Relaxed structures from a DFT study of one W atom on free-standing monolayer 1T-HfS2 with two S vacancies, one in each face and as close as they can be

They can include metastable forms and reference structures, such as a clean host or a free molecule. Learned potentials proposed many of the starting structures, and made any amorphous part.

A slab (Hf16S30W, net moment 2 μB), relaxed in r2SCAN+rVV10:
47
Lattice="14.5334 0 0 -7.2667 12.5863 0 0 0 17" pbc="T T F"
S -4.078 12.154 6.493
S 8.132 8.678 6.905
S 4.716 2.645 7.136
S 6.378 5.583 7.105
S -2.664 8.861 7.14
S 0.639 2.602 7.212
S 10.018 5.597 7.268
S -0.96 5.729 7.292
S 2.695 5.801 7.251
S -0.775 12.092 7.341
S 0.923 8.988 7.388
S 8.185 2.507 7.461
S 4.599 9.165 7.533
S 11.886 2.42 7.589
S 2.75 12.07 7.573
Hf -5.806 10.984 7.743
Hf 2.638 1.475 8.199
Hf 6.382 7.582 8.358
Hf 9.971 7.837 8.491
Hf -2.763 11.06 8.518
Hf 4.466 4.588 8.655
Hf 8.199 4.616 8.744
Hf 0.893 4.672 8.7
Hf -0.961 7.837 8.7
Hf 2.71 7.821 8.735
Hf 6.196 1.547 8.841
Hf 11.826 4.643 8.762
Hf 0.752 11.003 8.945
Hf 9.971 1.596 9.033
Hf -0.661 1.453 9.075
Hf 4.268 11.084 9.138
S 6.775 11.471 9.211
S -4.678 9.974 9.793
W -5.499 12.333 9.921
S 2.697 3.537 9.97
S 4.638 6.797 10.011
S 8.093 6.909 9.985
S 4.19 0.504 10.055
S -2.794 6.842 10.095
S 0.894 6.79 10.135
S 6.292 3.696 10.179
S -1.111 9.954 10.183
S 8.034 0.513 10.344
S -0.798 3.65 10.288
S 9.959 3.774 10.311
S 2.632 9.866 10.409
S 11.74 0.595 10.507

A slab (Hf16S30W, net moment 2 μB), relaxed in r2SCAN+rVV10:
47
Lattice="14.5334 0 0 -7.2667 12.5863 0 0 0 17" pbc="T T F"
S 11.74 2.613 6.901
S 9.971 5.76 6.944
S 8.131 8.864 6.901
S 0.901 2.595 6.995
S 4.553 2.631 7.014
S 8.157 2.609 7.036
S -0.904 5.775 6.987
S 2.761 5.803 7.026
S 6.336 5.763 7.036
S -2.719 8.919 6.987
S -4.571 12.073 6.995
S -0.863 12.079 7.026
S 0.958 8.947 7.056
S 4.552 9.032 7.14
S 2.829 12.016 7.14
Hf 2.812 1.626 8.355
Hf 10.003 1.583 8.446
Hf -0.984 1.713 8.353
Hf 0.923 4.747 8.421
Hf 11.762 4.742 8.393
Hf 9.985 7.819 8.393
Hf -0.905 7.871 8.399
Hf 6.371 7.875 8.446
Hf -6.278 10.882 8.352
Hf -2.697 11.016 8.421
Hf 6.4 1.566 8.52
Hf 8.152 4.709 8.453
Hf 4.554 4.763 8.52
Hf 2.737 7.862 8.515
Hf 0.909 11.029 8.515
Hf 4.487 10.984 8.774
S -0.902 3.632 9.844
S -4.575 9.993 9.844
S 4.466 0.512 9.87
S 2.675 3.616 9.87
S 6.364 3.677 9.937
S 10 3.702 9.872
S -2.744 6.809 9.858
S 0.879 6.798 9.886
S 8.204 6.813 9.872
S -0.942 9.953 9.886
S 8.173 0.531 9.961
S 11.772 0.689 10.02
S 4.544 6.816 9.961
S 6.481 9.854 10.02
S 2.688 9.945 10.093
W 6.59 12.198 10.099

A slab (Hf16S30W), relaxed in r2SCAN+rVV10:
47
Lattice="14.5334 0 0 -7.2667 12.5863 0 0 0 17" pbc="T T F"
S 1.283 3.054 6.422
S 11.493 2.723 6.759
S 4.746 2.637 6.929
S -0.951 5.885 6.925
S 2.913 5.928 7.018
S 8.257 2.553 7.24
S 6.495 5.803 7.19
S 9.948 5.893 7.207
S 0.987 8.932 7.204
Hf -0.785 1.942 7.292
S -2.788 9.002 7.341
S -0.881 11.917 7.298
S 2.909 11.941 7.312
S 4.7 8.99 7.38
S 8.152 9.068 7.561
S 1.037 0.037 7.786
Hf 2.777 1.85 8.103
Hf 0.976 4.825 8.202
Hf -2.711 4.714 8.421
Hf 4.629 4.745 8.468
Hf 6.433 1.52 8.58
Hf -0.827 7.799 8.551
Hf 2.802 7.891 8.634
Hf 10.241 1.481 8.657
Hf 8.218 4.625 8.661
Hf 1.069 10.997 8.707
Hf 6.365 7.759 8.84
Hf 10.015 7.81 8.838
Hf -2.462 10.838 8.931
Hf 4.665 10.99 8.998
W 13.732 0.527 9.39
S -0.746 3.327 9.387
Hf 7.967 10.731 9.377
S 4.268 0.575 9.702
S 2.637 3.605 9.741
S 0.942 6.679 9.912
S 8.232 0.545 10.044
S 6.331 3.611 10.015
S 10.185 3.654 9.991
S -2.597 6.68 10.024
S 4.479 6.64 10.095
S 8.25 6.672 10.206
S -0.755 9.826 10.229
S 2.69 9.863 10.231
S -4.401 9.981 10.346
S 11.643 0.445 10.49
S 6.191 9.571 10.578

A slab (Hf16S30W, net moment 2 μB), relaxed in r2SCAN+rVV10:
47
Lattice="14.5334 0 0 -7.2667 12.5863 0 0 0 17" pbc="T T F"
S 2.772 5.737 6.746
S 8.234 2.573 6.819
S -0.86 5.715 6.778
S 6.432 5.793 6.78
S 10.066 5.775 6.787
S 0.977 8.907 6.795
S 0.949 2.44 6.925
S 4.514 2.519 6.863
S 11.947 2.516 6.906
S -2.698 8.996 6.903
S 4.65 9.016 6.883
S 8.257 9.096 6.941
S -0.921 11.974 6.887
S 2.882 12.019 6.894
Hf 0.968 4.721 8.211
Hf 4.63 4.726 8.181
Hf 8.243 4.7 8.223
Hf -0.824 7.805 8.196
Hf 2.804 7.822 8.195
Hf 6.431 1.534 8.259
Hf 10.048 1.551 8.287
Hf -2.696 4.694 8.258
Hf -4.466 7.805 8.288
Hf 6.436 7.867 8.263
Hf 1.006 11 8.252
Hf -0.851 1.685 8.531
Hf 2.779 1.675 8.469
Hf -2.505 10.904 8.537
Hf 4.484 10.927 8.519
Hf -6.206 10.864 8.686
S 6.407 3.664 9.65
S 0.985 6.784 9.647
S 8.196 0.487 9.719
S 2.794 3.737 9.747
S 10.024 3.691 9.7
S -2.631 6.785 9.686
S 4.586 6.759 9.661
S 8.247 6.764 9.694
S 4.62 0.498 9.751
S -0.836 3.753 9.812
S -0.744 9.851 9.788
S 2.72 9.863 9.814
S 1.106 0.58 9.936
S 11.663 0.612 9.934
S -4.386 9.858 9.933
S 6.423 9.742 9.955
W 6.373 12.052 10.254
